Relaxed point defects in IrBe (P-6m2)

Each is one defect in a periodic cell, named by the atoms that it adds and removes. Nearby atoms may have rearranged, and its site needn't be the most stable one. Unless it was free, the lattice is the bulk crystal's, which may come from another functional.

One interstitial H atom (Be18HIr18), relaxed in r2SCAN with the lattice free:
37
Lattice="-4.1354 -7.1627 0 0 14.3254 0 0 23.8757 -6.9417" pbc="T T T"
Ir -4.107 21.507 -6.901
Ir -4.107 26.282 -6.941
Be -4.107 13.559 -5.216
Be -2.571 15.845 -5.207
H -4.107 16.732 -5.209
Be -1.359 18.318 -5.216
Be -4.107 18.505 -5.206
Be -2.697 20.693 -5.199
Be -1.507 23.008 -5.206
Be -4.107 23.135 -5.199
Be -2.72 25.481 -5.216
Be -1.381 27.856 -5.199
Ir -4.107 7.181 -3.497
Ir -2.736 9.578 -3.453
Ir -4.107 11.957 -3.491
Ir -1.362 11.958 -3.453
Ir -2.733 14.334 -3.453
Ir -4.107 16.732 -3.455
Ir -1.343 16.741 -3.453
Ir -2.717 19.121 -3.453
Ir -1.346 21.496 -3.453
Be -4.107 -0.839 -1.724
Be -2.748 1.622 -1.747
Be -4.107 3.975 -1.747
Be -1.296 4.029 -1.724
Be -2.759 6.403 -1.737
Be -4.107 8.738 -1.737
Be -1.331 8.785 -1.747
Be -2.783 11.192 -1.724
Be -1.32 13.566 -1.737
Ir -2.736 0.022 -0.02
Ir -1.357 2.411 -0.02
Ir -2.728 4.786 -0.02
Ir -4.107 7.181 -0.021
Ir -1.343 7.185 -0.02
Ir -2.722 9.574 -0.02
Ir -1.351 11.949 -0.02
